Relaxed surfaces of ScNiP (Pnma)

Miller indices refer to the conventional cell with roughly a = 6.3 Å, b = 3.7 Å, c = 7.1 Å. A slab's termination, or an adsorbate's site, needn't be the most stable one. Unless it was free, the lattice is the bulk crystal's, which may come from another functional.

A (210) slab (20 Ni, 20 P and 20 Sc atoms), relaxed in r2SCAN:
60
Lattice="7.0343 0 0 0 9.7814 0 0 0 25.9182" pbc="T T F"
P 4.392 1.013 7.457
P 6.159 5.904 7.457
Sc 5.676 3.314 7.651
Sc 4.875 8.205 7.651
Ni 6.53 0.592 8.29
Ni 4.021 5.482 8.29
Ni 3.102 2.696 8.409
Ni 0.415 7.587 8.409
Sc 2.164 0.056 8.597
P 0.844 2.35 8.633
Sc 1.353 4.947 8.597
P 2.673 7.241 8.633
P 4.328 3.871 9.862
P 6.224 8.762 9.862
Sc 4.812 1.259 10.106
Sc 5.739 6.15 10.106
Ni 6.611 3.322 10.416
Ni 3.94 8.213 10.416
Ni 0.445 0.741 10.706
Ni 3.072 5.632 10.706
Sc 2.176 2.829 11.03
Sc 1.341 7.72 11.03
P 2.682 0.221 11.221
P 0.835 5.112 11.221
P 6.222 1.818 12.28
P 4.329 6.709 12.28
Sc 4.824 4.096 12.452
Sc 5.727 8.987 12.452
Ni 3.948 1.289 12.858
Ni 6.604 6.18 12.858
Ni 0.431 3.602 13.06
Ni 3.087 8.492 13.06
Sc 1.307 0.795 13.466
Sc 2.21 5.685 13.466
P 2.705 3.072 13.638
P 0.812 7.963 13.638
P 6.199 4.669 14.697
P 4.352 9.56 14.697
Sc 5.693 2.062 14.889
Sc 4.858 6.952 14.889
Ni 3.962 4.15 15.212
Ni 6.59 9.04 15.212
Ni 3.094 1.569 15.502
Ni 0.423 6.459 15.502
Sc 1.295 3.631 15.813
Sc 2.222 8.522 15.813
P 0.81 1.019 16.056
P 2.707 5.91 16.056
P 4.361 2.541 17.285
Sc 5.681 4.835 17.321
P 6.19 7.431 17.285
Sc 4.87 9.725 17.321
Ni 6.62 2.195 17.509
Ni 3.932 7.085 17.509
Ni 3.013 4.299 17.628
Ni 0.504 9.19 17.628
Sc 2.159 1.577 18.268
Sc 1.358 6.468 18.268
P 0.875 3.877 18.461
P 2.642 8.768 18.461

A (101) slab (12 Ni, 12 P and 12 Sc atoms), relaxed in r2SCAN:
36
Lattice="3.7302 0 0 0 9.4604 0 0 0 27.6065" pbc="T T F"
P 2.798 2.179 7.504
Sc 0.933 4.101 7.59
Sc 2.798 9.03 7.749
P 2.798 5.827 8.435
Ni 0.933 7.059 8.379
Ni 0.933 1.608 8.72
Ni 2.798 3.572 9.48
P 0.933 8.927 9.608
Ni 2.798 7.652 10.13
Sc 0.933 5.601 10.5
Sc 2.798 1.071 10.643
P 0.933 2.987 10.741
P 2.798 6.478 12.168
Sc 0.933 8.408 12.237
Sc 2.798 3.842 12.41
Ni 0.933 1.828 12.847
P 2.798 0.525 13.257
Ni 0.933 5.921 13.419
Ni 2.798 7.769 14.188
P 0.933 3.706 14.349
Ni 2.798 2.402 14.759
Sc 0.933 0.388 15.196
Sc 2.798 5.283 15.369
P 0.933 7.212 15.438
P 2.798 1.243 16.866
Sc 0.933 3.16 16.963
Sc 2.798 8.09 17.107
Ni 0.933 6.039 17.476
P 2.798 4.764 17.999
Ni 0.933 0.659 18.126
Ni 2.798 2.622 18.887
Ni 2.798 6.631 19.228
P 0.933 7.864 19.172
Sc 0.933 4.661 19.858
Sc 2.798 0.13 20.016
P 0.933 2.051 20.103

A (100) slab (8 Ni, 8 P and 8 Sc atoms), relaxed in r2SCAN:
24
Lattice="3.7302 0 0 0 7.0343 0 0 0 27.3016" pbc="T T F"
Sc 2.798 1.212 7.64
P 0.933 2.663 8.616
Ni 2.798 3.88 8.62
P 2.798 6.159 8.968
Ni 0.933 0.441 9.564
Sc 0.933 4.865 10.324
Sc 2.798 2.2 10.635
Ni 2.798 6.609 11.401
P 0.933 0.817 11.959
P 2.798 4.341 12.183
Ni 0.933 3.075 12.713
Sc 0.933 5.729 13.517
Sc 2.798 1.305 13.784
Ni 2.798 3.959 14.589
P 0.933 2.694 15.118
P 2.798 6.217 15.343
Ni 0.933 0.426 15.9
Sc 0.933 4.834 16.667
Sc 2.798 2.169 16.978
Ni 2.798 6.593 17.737
P 0.933 0.875 18.334
Ni 0.933 3.154 18.682
P 2.798 4.371 18.686
Sc 0.933 5.822 19.662

A (112) slab (20 Ni, 20 P and 20 Sc atoms), relaxed in r2SCAN:
60
Lattice="7.3439 0 0 -3.5546 9.5278 0 0 0 25.6627" pbc="T T F"
P -1.525 4.834 7.517
P 2.941 7.342 7.582
Sc 0.459 6.457 7.764
Ni -2.99 9.081 7.772
Sc 2.431 1.663 7.898
Ni 5.35 2.761 8.241
Ni 0.461 3.763 8.297
Sc 3.284 4.812 8.306
Sc 1.657 9.429 8.436
P -0.099 1.596 8.463
P -0.856 8.672 8.523
Ni -2.284 6.789 8.687
P 3.82 2.708 9.846
Ni 2.51 7.013 9.856
P 1.132 5.2 9.955
Sc -1.423 4.414 10.183
Sc -2.978 9.047 10.227
Ni 3.328 0.523 10.404
Ni 5.906 1.609 10.496
Sc 1.282 2.615 10.665
Sc -0.263 7.306 10.778
P 4.574 6.505 10.975
Ni 3.139 4.656 11.087
P 1.848 8.96 11.051
Ni 0.655 4.836 12.199
P 1.928 0.573 12.251
P -0.792 3.032 12.324
Sc 4.039 2.207 12.486
Sc 2.478 6.893 12.592
Ni -2.065 7.895 12.817
Ni 0.405 8.993 12.846
Sc 6.761 0.467 13.071
Sc 5.2 5.153 13.177
P 2.687 4.329 13.338
P -0.034 6.787 13.412
Ni 1.24 2.525 13.463
Ni 6.1 2.704 14.576
P 3.836 7.929 14.611
P 4.665 0.856 14.688
Sc 2.157 0.055 14.884
Sc 0.613 4.745 14.998
Ni 3.332 5.751 15.167
Ni -1.434 6.837 15.259
Sc 1.318 7.841 15.435
Sc 3.318 2.947 15.48
P 0.763 2.16 15.708
Ni 6.729 0.348 15.806
P 5.418 4.652 15.816
Ni 4.179 0.571 16.975
P -0.804 8.216 17.139
P 1.994 5.765 17.199
Sc 4.027 7.459 17.227
Sc 5.955 2.548 17.356
Ni 1.434 3.597 17.366
Ni 3.889 4.599 17.421
Sc -0.537 5.698 17.765
Sc 1.436 0.904 17.899
Ni 1.33 7.808 17.89
P 6.298 0.019 18.08
P 3.42 2.526 18.145
